Relaxed structures: Ba5Pt2In

In Ba5Pt2In, one In atom in 4 was replaced by Zn or Ge. All runs used one cell of 32 atoms, in which the atoms and the lattice relaxed.

Ba5Pt2In (Fmmm), relaxed in HSE06:
{"group": "Fmmm", "cell": {"a": 12.261, "b": 12.281, "c": 16.208}, "sites": [["Ba", "8e", 0.25, 0.25, 0], ["Ba", "16m", 0, 0.1711, 0.3677], ["Ba", "16n", 0.1714, 0, 0.1319], ["In", "8f", 0.25, 0.25, 0.25], ["Pt", "8g", 0.1211, 0, 0.5], ["Pt", "8h", 0, 0.1216, 0]]}

Zn substituting for In in Ba5Pt2In (Fmmm), 1 in 4, relaxed in r2SCAN:
{"group": "C222", "cell": {"a": 12.195, "b": 16.094, "c": 12.173}, "sites": [["Ba", "4g", 0, 0.2579, 0], ["Ba", "4h", 0, 0.2484, 0.5], ["Ba", "8l", 0.0776, 0.1177, 0.2471], ["Ba", "8l", 0.0796, 0.3828, 0.2516], ["Ba", "8l", 0.2454, 0.1175, 0.9215], ["Ba", "8l", 0.2498, 0.3818, 0.5782], ["In", "2b", 0, 0.5, 0], ["In", "2c", 0, 0.5, 0.5], ["In", "2d", 0, 0, 0.5], ["Pt", "4k", 0.25, 0.25, 0.1274], ["Pt", "4k", 0.25, 0.25, 0.3702], ["Pt", "8l", 0.1282, 0.2502, 0.7514], ["Zn", "2a", 0, 0, 0]]}

Zn substituting for In in Ba5Pt2In (Fmmm), 1 in 4, relaxed in HSE06:
{"group": "C222", "cell": {"a": 12.282, "b": 16.151, "c": 12.264}, "sites": [["Ba", "4g", 0, 0.2574, 0], ["Ba", "4h", 0, 0.2484, 0.5], ["Ba", "8l", 0.0799, 0.1182, 0.2477], ["Ba", "8l", 0.0809, 0.3826, 0.2515], ["Ba", "8l", 0.2466, 0.1181, 0.9191], ["Ba", "8l", 0.2496, 0.382, 0.5794], ["In", "2b", 0, 0.5, 0], ["In", "2c", 0, 0.5, 0.5], ["In", "2d", 0, 0, 0.5], ["Pt", "4k", 0.25, 0.25, 0.1249], ["Pt", "4k", 0.25, 0.25, 0.3715], ["Pt", "8l", 0.1262, 0.2501, 0.7509], ["Zn", "2a", 0, 0, 0]]}

Ge substituting for In in Ba5Pt2In (Fmmm), 1 in 4, relaxed in r2SCAN:
{"group": "C222", "cell": {"a": 12.143, "b": 16.092, "c": 12.123}, "sites": [["Ba", "4g", 0, 0.2556, 0], ["Ba", "4h", 0, 0.2458, 0.5], ["Ba", "8l", 0.0759, 0.1144, 0.2422], ["Ba", "8l", 0.0769, 0.3823, 0.2515], ["Ba", "8l", 0.2421, 0.1154, 0.9246], ["Ba", "8l", 0.2489, 0.3821, 0.577], ["Ge", "2a", 0, 0, 0], ["In", "2b", 0, 0.5, 0], ["In", "2c", 0, 0.5, 0.5], ["In", "2d", 0, 0, 0.5], ["Pt", "4k", 0.25, 0.25, 0.1301], ["Pt", "4k", 0.25, 0.25, 0.3684], ["Pt", "8l", 0.1304, 0.2483, 0.751]]}

Ge substituting for In in Ba5Pt2In (Fmmm), 1 in 4, relaxed in HSE06:
{"group": "C222", "cell": {"a": 12.213, "b": 16.117, "c": 12.192}, "sites": [["Ba", "4g", 0, 0.2562, 0], ["Ba", "4h", 0, 0.2453, 0.5], ["Ba", "8l", 0.0772, 0.1144, 0.242], ["Ba", "8l", 0.0782, 0.3825, 0.252], ["Ba", "8l", 0.2416, 0.1153, 0.9234], ["Ba", "8l", 0.2485, 0.3823, 0.5783], ["Ge", "2a", 0, 0, 0], ["In", "2b", 0, 0.5, 0], ["In", "2c", 0, 0.5, 0.5], ["In", "2d", 0, 0, 0.5], ["Pt", "4k", 0.25, 0.25, 0.1295], ["Pt", "4k", 0.25, 0.25, 0.3695], ["Pt", "8l", 0.1296, 0.2483, 0.7511]]}
